Sr2CaAsPO8 (R3m)

Sr2CaAsPO8 was built from Sr2CaP2O8 (R-3m; itself a constructed crystal) by replacing 50% of the P by As in an ordered pattern.

VASP relaxed the cell in r2SCAN, with PBE PAW potentials (O, P, Ca_sv, As, Sr_sv), a 520 eV cutoff, Gaussian smearing of 0.02 eV. That geometry also served for G0W0@r2SCAN (VASP). A copy was also relaxed with PBEsol (VASP).

Computing times, on virtual CPUs of a shared Intel Xeon server
Method | k-points | One run
r2SCAN (VASP) | 6×6×6 | not given
PBEsol (VASP) | 6×6×6 | not given
r2SCAN+D4 (VASP) | 6×6×6 | not given
TASK (GPAW) | 6×6×6 | 4.7 min on 8 CPUs
r2SCAN0 (VASP) | 3×3×3 | not given
HSE06 (VASP) | 4×4×4 | not given
G0W0@r2SCAN (VASP) | 3×3×3 | not given
evGW@r2SCAN (VASP) | 3×3×3 | not given
G0W0+BSE (VASP) | 5×5×5 | not given
One run is the wall time to compute the 13-atom cell from scratch, at fixed geometry with those k-points, plus any analysis of its bands, orbitals and charges, which differs between methods. Semilocal runs correct the energies, forces and stresses of r2SCAN0 (VASP) for a coarse k-mesh, and a single run's time leaves them out. The time of a method with +BSE in its name includes its semilocal bands and screening, but not the run whose gap it borrows.

The G0W0@r2SCAN gap is rough, as its basis and k-mesh aren't fully converged. The formation energy's elemental references include orthorhombic P.

Trigonal, R3m (No. 160, hexagonal axes), with a = 5.464 Å, c = 19.695 Å
O 3a (0, 0, 0.6802), 3a (0, 0, 0.3258), 9b (0.1787, 0.3573, 0.0965), 9b (0.5028, 0.0056, 0.2345)
As 3a (0, 0, 0.5957)
P 3a (0, 0, 0.4033)
Ca 3a (0, 0, 0.0020)
Sr 3a (0, 0, 0.7968), 3a (0, 0, 0.2034)

Ca has 6 O at 2.51 to 2.52 Å; As has 4 O at 1.66 to 1.70 Å; P has 4 O at 1.53 to 1.55 Å.

Property | r2SCAN | G0W0@r2SCAN | PBEsol
Band gap (eV) | 5.29 | 7.64 | 4.34
Formation energy (eV/atom) | −2.846 | n/a | −2.661
Volume per atom (Å³) | 13.06 | n/a | 12.94
Harmonic-mean electron mass (m_e) | 0.491 | n/a | 0.472
Harmonic-mean hole mass (m_e) | 2.69 | n/a | 2.51
Mean electronic permittivity | n/a | n/a | 3.35

In r2SCAN the gap is indirect; the valence edge is mainly O p; the conduction edge is mainly O p, O s and As s. evGW@r2SCAN tends to overestimate gaps. The self-consistent evGW@r2SCAN in the program VASP gives a band gap of 8.39 eV. Excitons were added by the Bethe-Salpeter equation (G0W0+BSE, in VASP), on PBEsol bands moved rigidly to the gap of G0W0@r2SCAN. In tests, such excitons' binding energies lay up to 35% above those of published calculations. The ions are held still. In a polar crystal their screening weakens the real binding, at times severalfold if it is well under 1 eV. The equation's k-mesh and limited bands can put its refractive index 5% off, or 10% near the absorption edge. Too narrow a borrowed gap puts the excitons too low by as much, and an index too high. In G0W0+BSE, the lowest direct exciton's binding energy is 0.95 eV and the mean refractive index at 589 nm is 1.76. The binding energy counts from the smallest direct gap, and that exciton is dark or weak.

At 0 K, r2SCAN finds a vibration that is very soft or unstable.